Relaxed structures from a DFT study of benzene adsorbed on bare NiSi(010), in the setting Pnma, whose b is the shortest axis

They can include metastable forms and reference structures, such as a clean host or a free molecule. Learned potentials proposed many of the starting structures, and made any amorphous part.

A slab (C6H6Ni40Si40), relaxed in r2SCAN+rVV10 with the first 32 atoms held:
92
Lattice="10.1792 0 0 0 11.0949 0 0 0 28" pbc="T T F"
Si 4.181 0.468 5
Si 9.271 0.468 5
Si 1.636 2.305 5
Si 6.726 2.305 5
Ni 5.048 3.819 5
Ni 10.138 3.819 5
Ni 2.503 4.502 5
Ni 7.593 4.502 5
Si 4.181 6.016 5
Si 9.271 6.016 5
Si 1.636 7.853 5
Si 6.726 7.853 5
Ni 5.048 9.367 5
Ni 10.138 9.367 5
Ni 2.503 10.049 5
Ni 7.593 10.049 5
Ni 2.586 1.046 6.674
Ni 7.676 1.046 6.674
Ni 0.041 1.728 6.674
Ni 5.131 1.728 6.674
Si 3.453 3.242 6.674
Si 8.543 3.242 6.674
Si 0.908 5.079 6.674
Si 5.998 5.079 6.674
Ni 2.586 6.593 6.674
Ni 7.676 6.593 6.674
Ni 0.041 7.276 6.674
Ni 5.131 7.276 6.674
Si 3.453 8.79 6.674
Si 8.543 8.79 6.674
Si 0.908 10.627 6.674
Si 5.998 10.627 6.674
Si 4.187 5.835 8.181
Si 9.248 5.849 8.21
Si 1.614 8.023 8.184
Si 6.748 8.019 8.2
Ni 2.466 4.408 8.347
Si 4.172 0.548 8.386
Si 1.617 2.226 8.402
Si 6.729 2.201 8.421
Ni 5.04 3.719 8.351
Ni 10.109 3.718 8.393
Ni 7.553 4.38 8.424
Ni 5.026 9.467 8.364
Ni 10.096 9.467 8.35
Ni 2.478 10.144 8.369
Ni 7.585 10.153 8.374
Si 9.275 0.59 8.453
Ni 2.579 6.612 9.579
Ni 5.138 7.262 9.586
Ni 7.655 6.605 9.674
Ni 0.027 7.252 9.652
Si 0.883 5.149 9.904
Si 3.424 8.688 9.875
Si 8.516 8.716 9.922
Si 5.909 5.144 9.97
Ni 2.562 1.099 10.149
Si 3.524 3.36 10.149
Ni 7.653 1.072 10.247
Ni 5.094 1.689 10.156
Si 8.585 3.242 10.227
Si 0.936 10.573 10.153
Si 6.017 10.576 10.176
Ni 0.059 1.665 10.327
Ni 7.557 4.825 11.463
Ni 2.462 4.989 11.474
Si 4.231 6.502 11.532
Ni 4.986 8.96 11.474
Ni 10.121 8.97 11.5
Si 4.074 0.086 11.576
Ni 10.173 4.075 11.597
Si 9.366 6.283 11.568
Si 1.683 7.417 11.565
Si 6.822 7.533 11.588
Ni 2.425 9.646 11.556
Ni 7.532 9.736 11.591
Si 9.252 0.042 11.69
Si 6.565 2.659 11.681
Si 1.824 2.667 11.78
Ni 4.918 4.258 11.787
C 3.009 2.299 13.391
C 3.842 1.033 13.463
C 6.018 2.25 13.621
C 3.852 3.527 13.579
C 5.231 1.067 13.707
C 5.23 3.517 13.731
H 5.731 0.123 13.909
H 3.334 0.172 13.896
H 3.316 4.414 13.904
H 6.953 2.217 14.179
H 2.281 2.266 14.213
H 5.733 4.379 14.155

A slab (C6H6Ni40Si40), relaxed in r2SCAN+rVV10 with the first 32 atoms held:
92
Lattice="10.1792 0 0 0 11.0949 0 0 0 28" pbc="T T F"
Si 4.181 0.468 5
Si 9.271 0.468 5
Si 1.636 2.305 5
Si 6.726 2.305 5
Ni 5.048 3.819 5
Ni 10.138 3.819 5
Ni 2.503 4.502 5
Ni 7.593 4.502 5
Si 4.181 6.016 5
Si 9.271 6.016 5
Si 1.636 7.853 5
Si 6.726 7.853 5
Ni 5.048 9.367 5
Ni 10.138 9.367 5
Ni 2.503 10.049 5
Ni 7.593 10.049 5
Ni 2.586 1.046 6.674
Ni 7.676 1.046 6.674
Ni 0.041 1.728 6.674
Ni 5.131 1.728 6.674
Si 3.453 3.242 6.674
Si 8.543 3.242 6.674
Si 0.908 5.079 6.674
Si 5.998 5.079 6.674
Ni 2.586 6.593 6.674
Ni 7.676 6.593 6.674
Ni 0.041 7.276 6.674
Ni 5.131 7.276 6.674
Si 3.453 8.79 6.674
Si 8.543 8.79 6.674
Si 0.908 10.627 6.674
Si 5.998 10.627 6.674
Si 9.273 5.849 8.196
Si 4.173 5.853 8.204
Si 1.63 8.02 8.2
Si 6.727 8.011 8.198
Si 4.17 0.553 8.403
Si 9.263 0.57 8.423
Si 1.622 2.218 8.4
Si 6.726 2.209 8.428
Ni 5.035 3.727 8.369
Ni 10.12 3.727 8.355
Ni 2.461 4.401 8.378
Ni 7.566 4.406 8.357
Ni 5.015 9.458 8.355
Ni 10.107 9.47 8.378
Ni 2.482 10.139 8.373
Ni 7.581 10.144 8.367
Ni 2.563 6.611 9.627
Ni 7.681 6.608 9.64
Ni 0.038 7.241 9.645
Ni 5.127 7.261 9.636
Si 5.976 5.162 9.909
Si 3.413 8.705 9.927
Si 8.52 8.707 9.907
Si 0.848 5.12 9.964
Si 6.065 10.566 10.149
Ni 2.563 1.071 10.169
Ni 0.044 1.69 10.213
Ni 5.096 1.682 10.206
Si 3.474 3.298 10.163
Si 8.624 3.32 10.17
Si 0.887 10.593 10.197
Ni 7.66 1.107 10.256
Si 4.139 0.004 11.548
Ni 2.483 4.924 11.473
Ni 7.561 4.915 11.504
Ni 5.038 8.947 11.488
Ni 10.076 8.972 11.498
Si 6.683 2.738 11.592
Ni 4.982 4.162 11.585
Si 4.27 6.391 11.577
Si 9.372 6.361 11.595
Si 1.69 7.473 11.57
Si 6.839 7.472 11.6
Ni 2.407 9.711 11.602
Ni 7.542 9.705 11.583
Si 1.67 2.666 11.689
Ni 10.082 4.101 11.714
Si 9.204 0.164 11.762
C 9.469 0.824 13.596
C 1.736 2.313 13.588
C 9.451 2.298 13.793
C 0.422 3.018 13.822
C 1.712 0.902 14.046
H 8.503 2.778 14.01
H 2.58 2.878 13.987
C 0.569 0.206 14.064
H 8.604 0.376 14.099
H 0.425 4.058 14.14
H 2.638 0.457 14.393
H 0.539 10.273 14.409

A slab (C6H6Ni40Si40), relaxed in r2SCAN+rVV10 with the first 32 atoms held:
92
Lattice="10.1792 0 0 0 11.0949 0 0 0 28" pbc="T T F"
Si 4.181 0.468 5
Si 9.271 0.468 5
Si 1.636 2.305 5
Si 6.726 2.305 5
Ni 5.048 3.819 5
Ni 10.138 3.819 5
Ni 2.503 4.502 5
Ni 7.593 4.502 5
Si 4.181 6.016 5
Si 9.271 6.016 5
Si 1.636 7.853 5
Si 6.726 7.853 5
Ni 5.048 9.367 5
Ni 10.138 9.367 5
Ni 2.503 10.049 5
Ni 7.593 10.049 5
Ni 2.586 1.046 6.674
Ni 7.676 1.046 6.674
Ni 0.041 1.728 6.674
Ni 5.131 1.728 6.674
Si 3.453 3.242 6.674
Si 8.543 3.242 6.674
Si 0.908 5.079 6.674
Si 5.998 5.079 6.674
Ni 2.586 6.593 6.674
Ni 7.676 6.593 6.674
Ni 0.041 7.276 6.674
Ni 5.131 7.276 6.674
Si 3.453 8.79 6.674
Si 8.543 8.79 6.674
Si 0.908 10.627 6.674
Si 5.998 10.627 6.674
Si 4.162 5.846 8.207
Si 9.272 5.836 8.185
Si 1.65 8.015 8.193
Si 6.712 8.023 8.186
Ni 10.105 9.451 8.339
Si 9.248 0.53 8.371
Si 4.176 0.572 8.419
Si 1.639 2.217 8.393
Si 6.728 2.207 8.432
Ni 5.03 3.72 8.396
Ni 10.121 3.724 8.353
Ni 2.454 4.39 8.408
Ni 7.569 4.393 8.387
Ni 5.013 9.473 8.364
Ni 2.49 10.142 8.371
Ni 7.562 10.145 8.377
Ni 7.676 6.625 9.602
Ni 0.041 7.261 9.587
Ni 5.12 7.264 9.639
Ni 2.559 6.602 9.654
Si 5.97 5.178 9.902
Si 3.419 8.705 9.919
Si 8.526 8.718 9.898
Si 0.807 5.147 9.985
Ni 0.026 1.656 10.081
Si 0.907 10.548 10.144
Ni 2.54 1.062 10.195
Si 3.417 3.249 10.215
Si 8.759 3.384 10.246
Si 6.06 10.593 10.177
Ni 7.682 1.114 10.252
Ni 5.098 1.687 10.251
Si 6.74 2.783 11.53
Ni 2.442 4.855 11.48
Ni 7.575 4.97 11.464
Ni 10.097 8.941 11.495
Ni 5.039 8.979 11.485
Si 4.128 0.035 11.615
Ni 4.98 4.139 11.558
Si 4.236 6.353 11.559
Si 9.307 6.557 11.562
Si 1.732 7.493 11.595
Si 6.826 7.518 11.558
Ni 2.423 9.719 11.578
Ni 7.592 9.753 11.58
Si 9.329 0.162 11.712
Si 1.422 2.625 11.664
Ni 10.06 4.376 11.914
C 9.898 1.014 13.429
C 0.874 2.047 13.431
C 0.462 3.457 13.769
C 8.591 1.509 13.902
C 9.312 3.843 13.888
H 0.011 0.126 13.997
C 8.28 2.824 14.003
H 7.833 0.763 14.129
H 1.7 1.714 14.062
H 1.246 4.122 14.116
H 9.085 4.826 14.283
H 7.302 3.127 14.357

A slab (C6H6Ni40Si40), relaxed in r2SCAN+rVV10 with the first 32 atoms held:
92
Lattice="10.1792 0 0 0 11.0949 0 0 0 28" pbc="T T F"
Si 4.181 0.468 5
Si 9.271 0.468 5
Si 1.636 2.305 5
Si 6.726 2.305 5
Ni 5.048 3.819 5
Ni 10.138 3.819 5
Ni 2.503 4.502 5
Ni 7.593 4.502 5
Si 4.181 6.016 5
Si 9.271 6.016 5
Si 1.636 7.853 5
Si 6.726 7.853 5
Ni 5.048 9.367 5
Ni 10.138 9.367 5
Ni 2.503 10.049 5
Ni 7.593 10.049 5
Ni 2.586 1.046 6.674
Ni 7.676 1.046 6.674
Ni 0.041 1.728 6.674
Ni 5.131 1.728 6.674
Si 3.453 3.242 6.674
Si 8.543 3.242 6.674
Si 0.908 5.079 6.674
Si 5.998 5.079 6.674
Ni 2.586 6.593 6.674
Ni 7.676 6.593 6.674
Ni 0.041 7.276 6.674
Ni 5.131 7.276 6.674
Si 3.453 8.79 6.674
Si 8.543 8.79 6.674
Si 0.908 10.627 6.674
Si 5.998 10.627 6.674
Si 4.178 5.849 8.197
Si 9.263 5.851 8.208
Si 1.633 8.01 8.201
Si 6.731 8.019 8.192
Ni 5.011 9.453 8.329
Si 4.159 0.548 8.398
Si 9.262 0.563 8.418
Si 1.636 2.208 8.422
Si 6.708 2.205 8.409
Ni 5.027 3.728 8.38
Ni 10.129 3.724 8.36
Ni 2.481 4.4 8.378
Ni 7.55 4.392 8.405
Ni 10.108 9.46 8.355
Ni 2.475 10.137 8.37
Ni 7.576 10.144 8.376
Ni 2.586 6.619 9.643
Ni 7.657 6.614 9.638
Ni 0.04 7.256 9.648
Ni 5.125 7.272 9.61
Si 0.886 5.158 9.917
Si 3.434 8.73 9.922
Si 8.522 8.713 9.919
Si 5.911 5.171 9.977
Ni 2.55 1.108 10.245
Ni 7.627 1.078 10.222
Ni 5.082 1.638 10.19
Ni 0.015 1.668 10.234
Si 8.638 3.312 10.176
Si 3.576 3.36 10.239
Si 0.944 10.549 10.179
Si 6.011 10.523 10.159
Si 6.63 2.792 11.452
Ni 7.576 4.921 11.472
Ni 2.473 4.951 11.526
Ni 5.013 8.905 11.55
Ni 10.095 8.935 11.536
Si 4.128 0.003 11.634
Si 9.225 0.028 11.643
Si 1.605 2.768 11.611
Ni 10.088 4.2 11.633
Si 9.361 6.416 11.607
Si 4.218 6.512 11.564
Si 1.707 7.456 11.604
Si 6.846 7.485 11.594
Ni 2.426 9.675 11.621
Ni 7.521 9.706 11.597
Ni 4.989 4.301 11.839
H 3.957 2.596 13.761
H 5.948 1.117 13.935
C 4.932 3.027 13.963
C 6.059 2.185 14.094
C 5.066 4.398 14.203
H 4.186 5.029 14.238
C 7.285 2.712 14.473
H 8.142 2.056 14.577
C 6.325 4.922 14.555
C 7.419 4.088 14.695
H 6.424 5.985 14.734
H 8.383 4.5 14.969

A slab (C6H6Ni40Si40), relaxed in rev-vdW-DF2 with the first 32 atoms held:
92
Lattice="10.2708 0 0 0 11.1947 0 0 0 28.252" pbc="T T F"
Si 4.219 0.472 5.045
Si 9.354 0.472 5.045
Si 1.651 2.326 5.045
Si 6.787 2.326 5.045
Ni 5.093 3.853 5.045
Ni 10.229 3.853 5.045
Ni 2.526 4.543 5.045
Ni 7.661 4.543 5.045
Si 4.219 6.07 5.045
Si 9.354 6.07 5.045
Si 1.651 7.924 5.045
Si 6.787 7.924 5.045
Ni 5.093 9.451 5.045
Ni 10.229 9.451 5.045
Ni 2.526 10.139 5.045
Ni 7.661 10.139 5.045
Ni 2.609 1.055 6.734
Ni 7.745 1.055 6.734
Ni 0.041 1.744 6.734
Ni 5.177 1.744 6.734
Si 3.484 3.271 6.734
Si 8.62 3.271 6.734
Si 0.916 5.125 6.734
Si 6.052 5.125 6.734
Ni 2.609 6.652 6.734
Ni 7.745 6.652 6.734
Ni 0.041 7.341 6.734
Ni 5.177 7.341 6.734
Si 3.484 8.869 6.734
Si 8.62 8.869 6.734
Si 0.916 10.723 6.734
Si 6.052 10.723 6.734
Si 4.216 5.913 8.271
Si 9.315 5.936 8.306
Si 1.613 8.067 8.276
Si 6.805 8.059 8.297
Ni 5.083 3.767 8.421
Ni 10.2 3.768 8.449
Ni 2.492 4.455 8.415
Ni 5.075 9.543 8.43
Ni 10.188 9.541 8.419
Ni 2.499 10.222 8.432
Ni 7.652 10.226 8.438
Si 4.198 0.546 8.453
Si 9.342 0.584 8.515
Si 6.774 2.229 8.489
Si 1.619 2.255 8.465
Ni 7.621 4.433 8.491
Ni 2.598 6.673 9.707
Ni 5.185 7.326 9.716
Ni 7.724 6.668 9.842
Ni 0.022 7.311 9.801
Si 0.899 5.178 9.99
Si 3.462 8.774 9.954
Si 8.606 8.813 10.018
Si 5.974 5.18 10.066
Ni 2.585 1.108 10.212
Ni 5.134 1.704 10.236
Si 3.555 3.389 10.224
Si 0.948 10.678 10.216
Si 6.07 10.673 10.244
Ni 7.723 1.079 10.312
Si 8.678 3.258 10.27
Ni 0.068 1.681 10.381
Ni 7.628 4.773 11.561
Ni 2.483 5 11.58
Ni 5.02 9.083 11.579
Ni 10.22 9.132 11.602
Ni 2.445 9.755 11.642
Si 4.098 0.11 11.666
Ni 0.003 4.055 11.684
Si 9.439 6.244 11.688
Si 4.271 6.511 11.656
Si 1.679 7.527 11.69
Si 6.882 7.697 11.721
Ni 7.611 9.886 11.682
Si 9.341 0.105 11.8
Si 6.624 2.633 11.776
Si 1.849 2.66 11.872
Ni 4.965 4.254 11.883
C 3.041 2.296 13.491
C 3.87 1.025 13.558
C 3.883 3.528 13.676
C 5.265 1.059 13.829
C 6.048 2.244 13.753
C 5.267 3.517 13.84
H 5.767 0.108 14.035
H 3.351 0.163 13.998
H 3.341 4.421 14.003
H 7 2.213 14.297
H 2.297 2.265 14.31
H 5.769 4.383 14.279

A slab (C6H6Ni40Si40), relaxed in vdW-DF2 with the first 32 atoms held:
92
Lattice="10.5823 0 0 0 11.5342 0 0 0 29.1088" pbc="T T F"
Si 4.347 0.486 5.198
Si 9.638 0.486 5.198
Si 1.701 2.396 5.198
Si 6.992 2.396 5.198
Ni 5.248 3.97 5.198
Ni 10.54 3.97 5.198
Ni 2.602 4.68 5.198
Ni 7.894 4.68 5.198
Si 4.347 6.254 5.198
Si 9.638 6.254 5.198
Si 1.701 8.164 5.198
Si 6.992 8.164 5.198
Ni 5.248 9.738 5.198
Ni 10.54 9.738 5.198
Ni 2.602 10.447 5.198
Ni 7.894 10.447 5.198
Ni 2.688 1.087 6.938
Ni 7.98 1.087 6.938
Ni 0.043 1.796 6.938
Ni 5.334 1.796 6.938
Si 3.59 3.37 6.938
Si 8.881 3.37 6.938
Si 0.944 5.28 6.938
Si 6.236 5.28 6.938
Ni 2.688 6.854 6.938
Ni 7.98 6.854 6.938
Ni 0.043 7.564 6.938
Ni 5.334 7.564 6.938
Si 3.59 9.138 6.938
Si 8.881 9.138 6.938
Si 0.944 11.048 6.938
Si 6.236 11.048 6.938
Si 6.946 2.411 8.639
Si 4.32 6.207 8.629
Si 9.582 6.225 8.627
Si 1.662 8.207 8.613
Si 6.969 8.2 8.642
Ni 10.53 9.776 8.648
Ni 7.904 10.435 8.649
Si 4.321 0.479 8.659
Si 9.63 0.488 8.668
Si 1.671 2.398 8.66
Ni 5.252 3.989 8.661
Ni 10.547 3.98 8.652
Ni 2.611 4.626 8.698
Ni 7.886 4.639 8.67
Ni 5.259 9.784 8.693
Ni 2.607 10.435 8.66
Ni 7.975 1.135 10.346
Si 0.918 5.36 10.333
Ni 2.651 6.895 10.293
Ni 5.311 7.519 10.333
Ni 10.573 7.532 10.31
Si 3.592 9.048 10.332
Ni 2.668 1.12 10.401
Ni 5.315 1.738 10.433
Si 3.638 3.3 10.443
Si 8.959 3.328 10.379
Si 6.237 5.326 10.414
Ni 7.939 6.917 10.383
Si 8.879 9.103 10.376
Si 0.949 11.092 10.386
Si 6.268 11.113 10.418
Ni 0.042 1.728 10.491
Ni 2.556 4.72 11.793
Ni 2.533 10.313 11.84
Si 7.016 2.591 11.922
Ni 10.553 4.027 11.903
Ni 7.927 4.694 11.87
Ni 10.511 9.734 11.893
Ni 5.175 9.775 11.853
Ni 7.859 10.411 11.933
Ni 5.223 4.034 12.009
Si 4.298 6.192 12.033
Si 9.601 0.346 12.116
Si 4.186 0.367 12.132
Si 1.746 2.527 12.129
Si 9.673 6.178 12.071
Si 1.645 8.188 12.065
Si 6.928 8.289 12.061
C 3.82 1.225 13.906
C 2.362 1.808 13.904
H 1.648 1.003 14.104
H 5.891 1.866 14.346
C 4.859 2.2 14.359
H 3.866 0.345 14.566
C 2.156 2.962 14.836
C 4.556 3.4 14.927
H 1.134 3.208 15.107
C 3.179 3.753 15.239
H 5.352 4.052 15.266
H 2.992 4.637 15.836
